Relaxed structures from a DFT study of InP (F-43m); under a constant hydrostatic pressure of 8 GPa, in tension along [111]

They can include metastable forms, forms that only their symmetry keeps from distorting, and reference structures, such as a clean host or a free molecule. Many lattices were held, and may come from another functional.

The crystal (InP), relaxed in r2SCAN with its tensile strain held at 1% and its other strains free, under a hydrostatic pressure of 8 GPa:
{"group": "R3m", "cell": {"a": 4.034, "c": 10.01}, "sites": [["In", "3a", 0, 0, 0.9991], ["P", "3a", 0, 0, 0.7509]]}

The crystal (InP), relaxed in r2SCAN with its tensile strain held at 2.5% and its other strains free, under a hydrostatic pressure of 8 GPa:
{"group": "R3m", "cell": {"a": 4.016, "c": 10.159}, "sites": [["In", "3a", 0, 0, 0.0021], ["P", "3a", 0, 0, 0.2479]]}

The crystal (InP), relaxed in r2SCAN with its tensile strain held at 5% and its other strains free, under a hydrostatic pressure of 8 GPa:
{"group": "R3m", "cell": {"a": 3.988, "c": 10.407}, "sites": [["In", "3a", 0, 0, 0.0039], ["P", "3a", 0, 0, 0.2461]]}

The crystal (InP), relaxed in r2SCAN with its tensile strain held at 7.5% and its other strains free, under a hydrostatic pressure of 8 GPa:
{"group": "R3m", "cell": {"a": 3.962, "c": 10.654}, "sites": [["In", "3a", 0, 0, 0.9947], ["P", "3a", 0, 0, 0.7553]]}

The crystal (InP), relaxed in r2SCAN with its tensile strain held at 10% and its other strains free, under a hydrostatic pressure of 8 GPa:
{"group": "R3m", "cell": {"a": 3.939, "c": 10.902}, "sites": [["In", "3a", 0, 0, 0.9935], ["P", "3a", 0, 0, 0.7565]]}

The crystal (InP), relaxed in r2SCAN with its tensile strain held at 12.5% and its other strains free, under a hydrostatic pressure of 8 GPa:
{"group": "R3m", "cell": {"a": 3.919, "c": 11.15}, "sites": [["In", "3a", 0, 0, 0.0072], ["P", "3a", 0, 0, 0.2428]]}

The crystal (InP), relaxed in r2SCAN with its tensile strain held at 15% and its other strains free, under a hydrostatic pressure of 8 GPa:
{"group": "R3m", "cell": {"a": 3.902, "c": 11.398}, "sites": [["In", "3a", 0, 0, 0.0077], ["P", "3a", 0, 0, 0.2423]]}

The crystal (InP), relaxed in r2SCAN with its tensile strain held at 17.5% and its other strains free, under a hydrostatic pressure of 8 GPa:
{"group": "R3m", "cell": {"a": 3.888, "c": 11.646}, "sites": [["In", "3a", 0, 0, 0.0078], ["P", "3a", 0, 0, 0.2422]]}

The crystal (InP), relaxed in r2SCAN with its tensile strain held at 20% and its other strains free, under a hydrostatic pressure of 8 GPa:
{"group": "R3m", "cell": {"a": 3.874, "c": 11.893}, "sites": [["In", "3a", 0, 0, 0.0078], ["P", "3a", 0, 0, 0.2422]]}

The crystal (InP), relaxed in r2SCAN with its tensile strain held at 22.5% and its other strains free, under a hydrostatic pressure of 8 GPa:
{"group": "R3m", "cell": {"a": 3.862, "c": 12.141}, "sites": [["In", "3a", 0, 0, 0.0072], ["P", "3a", 0, 0, 0.2428]]}

The crystal (InP), relaxed in r2SCAN with its tensile strain held at 27.5% and its other strains free, under a hydrostatic pressure of 8 GPa:
{"group": "R3m", "cell": {"a": 3.843, "c": 12.637}, "sites": [["In", "3a", 0, 0, 0.0054], ["P", "3a", 0, 0, 0.2446]]}

The crystal (InP), relaxed in r2SCAN with its tensile strain held at 30% and its other strains free, under a hydrostatic pressure of 8 GPa:
{"group": "R3m", "cell": {"a": 3.887, "c": 12.884}, "sites": [["In", "3a", 0, 0, 0.0004], ["P", "3a", 0, 0, 0.2496]]}

The crystal (InP), relaxed in r2SCAN with its tensile strain held at 25% and its other strains free, under a hydrostatic pressure of 8 GPa:
{"group": "R3m", "cell": {"a": 3.856, "c": 12.389}, "sites": [["In", "3a", 0, 0, 0.0061], ["P", "3a", 0, 0, 0.2439]]}

The crystal (InP), relaxed in r2SCAN with its tensile strain held at 23.75% and its other strains free, under a hydrostatic pressure of 8 GPa:
{"group": "R3m", "cell": {"a": 3.86, "c": 12.265}, "sites": [["In", "3a", 0, 0, 0.9934], ["P", "3a", 0, 0, 0.7566]]}

The crystal (InP), relaxed in PBEsol with its tensile strain held at 1% and its other strains free, under a hydrostatic pressure of 8 GPa:
{"group": "R3m", "cell": {"a": 4.013, "c": 9.959}, "sites": [["In", "3a", 0, 0, 0.0009], ["P", "3a", 0, 0, 0.2491]]}

The crystal (InP), relaxed in PBEsol with its tensile strain held at 2.5% and its other strains free, under a hydrostatic pressure of 8 GPa:
{"group": "R3m", "cell": {"a": 3.995, "c": 10.107}, "sites": [["In", "3a", 0, 0, 0.9978], ["P", "3a", 0, 0, 0.7522]]}

The crystal (InP), relaxed in PBEsol with its tensile strain held at 5% and its other strains free, under a hydrostatic pressure of 8 GPa:
{"group": "R3m", "cell": {"a": 3.965, "c": 10.354}, "sites": [["In", "3a", 0, 0, 0.996], ["P", "3a", 0, 0, 0.754]]}

The crystal (InP), relaxed in PBEsol with its tensile strain held at 7.5% and its other strains free, under a hydrostatic pressure of 8 GPa:
{"group": "R3m", "cell": {"a": 3.937, "c": 10.6}, "sites": [["In", "3a", 0, 0, 0.0056], ["P", "3a", 0, 0, 0.2444]]}

The crystal (InP), relaxed in PBEsol with its tensile strain held at 10% and its other strains free, under a hydrostatic pressure of 8 GPa:
{"group": "R3m", "cell": {"a": 3.913, "c": 10.847}, "sites": [["In", "3a", 0, 0, 0.9931], ["P", "3a", 0, 0, 0.7569]]}

The crystal (InP), relaxed in PBEsol with its tensile strain held at 12.5% and its other strains free, under a hydrostatic pressure of 8 GPa:
{"group": "R3m", "cell": {"a": 3.89, "c": 11.093}, "sites": [["In", "3a", 0, 0, 0.9922], ["P", "3a", 0, 0, 0.7578]]}

The crystal (InP), relaxed in PBEsol with its tensile strain held at 15% and its other strains free, under a hydrostatic pressure of 8 GPa:
{"group": "R3m", "cell": {"a": 3.871, "c": 11.34}, "sites": [["In", "3a", 0, 0, 0.9916], ["P", "3a", 0, 0, 0.7584]]}

The crystal (InP), relaxed in PBEsol with its tensile strain held at 17.5% and its other strains free, under a hydrostatic pressure of 8 GPa:
{"group": "R3m", "cell": {"a": 3.853, "c": 11.587}, "sites": [["In", "3a", 0, 0, 0.9912], ["P", "3a", 0, 0, 0.7588]]}

The crystal (InP), relaxed in PBEsol with its tensile strain held at 20% and its other strains free, under a hydrostatic pressure of 8 GPa:
{"group": "R3m", "cell": {"a": 3.834, "c": 11.833}, "sites": [["In", "3a", 0, 0, 0.0089], ["P", "3a", 0, 0, 0.2411]]}

The crystal (InP), relaxed in PBEsol with its tensile strain held at 22.5% and its other strains free, under a hydrostatic pressure of 8 GPa:
{"group": "R3m", "cell": {"a": 3.81, "c": 12.08}, "sites": [["In", "3a", 0, 0, 0.0091], ["P", "3a", 0, 0, 0.2409]]}

The crystal (InP), relaxed in PBEsol with its tensile strain held at 27.5% and its other strains free, under a hydrostatic pressure of 8 GPa:
{"group": "R3m", "cell": {"a": 3.75, "c": 12.573}, "sites": [["In", "3a", 0, 0, 0.0099], ["P", "3a", 0, 0, 0.2401]]}

The crystal (InP), relaxed in PBEsol with its tensile strain held at 30% and its other strains free, under a hydrostatic pressure of 8 GPa:
{"group": "R3m", "cell": {"a": 3.641, "c": 12.819}, "sites": [["In", "3a", 0, 0, 0.0142], ["P", "3a", 0, 0, 0.2358]]}

The crystal (InP), relaxed in PBEsol with its tensile strain held at 25% and its other strains free, under a hydrostatic pressure of 8 GPa:
{"group": "R3m", "cell": {"a": 3.778, "c": 12.326}, "sites": [["In", "3a", 0, 0, 0.9903], ["P", "3a", 0, 0, 0.7597]]}

The crystal (InP), relaxed in RPBE with its tensile strain held at 1% and its other strains free, under a hydrostatic pressure of 8 GPa:
{"group": "R3m", "cell": {"a": 4.085, "c": 10.136}, "sites": [["In", "3a", 0, 0, 0.9992], ["P", "3a", 0, 0, 0.7508]]}

The crystal (InP), relaxed in RPBE with its tensile strain held at 2.5% and its other strains free, under a hydrostatic pressure of 8 GPa:
{"group": "R3m", "cell": {"a": 4.067, "c": 10.287}, "sites": [["In", "3a", 0, 0, 0.998], ["P", "3a", 0, 0, 0.752]]}

The crystal (InP), relaxed in RPBE with its tensile strain held at 5% and its other strains free, under a hydrostatic pressure of 8 GPa:
{"group": "R3m", "cell": {"a": 4.04, "c": 10.538}, "sites": [["In", "3a", 0, 0, 0.9962], ["P", "3a", 0, 0, 0.7538]]}

The crystal (InP), relaxed in RPBE with its tensile strain held at 7.5% and its other strains free, under a hydrostatic pressure of 8 GPa:
{"group": "R3m", "cell": {"a": 4.014, "c": 10.789}, "sites": [["In", "3a", 0, 0, 0.995], ["P", "3a", 0, 0, 0.755]]}

The crystal (InP), relaxed in RPBE with its tensile strain held at 10% and its other strains free, under a hydrostatic pressure of 8 GPa:
{"group": "R3m", "cell": {"a": 3.992, "c": 11.04}, "sites": [["In", "3a", 0, 0, 0.9939], ["P", "3a", 0, 0, 0.7561]]}

The crystal (InP), relaxed in RPBE with its tensile strain held at 12.5% and its other strains free, under a hydrostatic pressure of 8 GPa:
{"group": "R3m", "cell": {"a": 3.972, "c": 11.29}, "sites": [["In", "3a", 0, 0, 0.0068], ["P", "3a", 0, 0, 0.2432]]}

The crystal (InP), relaxed in RPBE with its tensile strain held at 15% and its other strains free, under a hydrostatic pressure of 8 GPa:
{"group": "R3m", "cell": {"a": 3.956, "c": 11.541}, "sites": [["In", "3a", 0, 0, 0.0072], ["P", "3a", 0, 0, 0.2428]]}

The crystal (InP), relaxed in RPBE with its tensile strain held at 17.5% and its other strains free, under a hydrostatic pressure of 8 GPa:
{"group": "R3m", "cell": {"a": 3.939, "c": 11.792}, "sites": [["In", "3a", 0, 0, 0.0075], ["P", "3a", 0, 0, 0.2425]]}

The crystal (InP), relaxed in RPBE with its tensile strain held at 20% and its other strains free, under a hydrostatic pressure of 8 GPa:
{"group": "R3m", "cell": {"a": 3.928, "c": 12.043}, "sites": [["In", "3a", 0, 0, 0.0072], ["P", "3a", 0, 0, 0.2428]]}

The crystal (InP), relaxed in RPBE with its tensile strain held at 27.5% and its other strains free, under a hydrostatic pressure of 8 GPa:
{"group": "R3m", "cell": {"a": 3.905, "c": 12.796}, "sites": [["In", "3a", 0, 0, 0.9959], ["P", "3a", 0, 0, 0.7541]]}

The crystal (InP), relaxed in RPBE with its tensile strain held at 22.5% and its other strains free, under a hydrostatic pressure of 8 GPa:
{"group": "R3m", "cell": {"a": 3.92, "c": 12.294}, "sites": [["In", "3a", 0, 0, 0.9939], ["P", "3a", 0, 0, 0.7561]]}

The crystal (InP), relaxed in RPBE with its tensile strain held at 25% and its other strains free, under a hydrostatic pressure of 8 GPa:
{"group": "R3m", "cell": {"a": 3.914, "c": 12.545}, "sites": [["In", "3a", 0, 0, 0.0052], ["P", "3a", 0, 0, 0.2448]]}
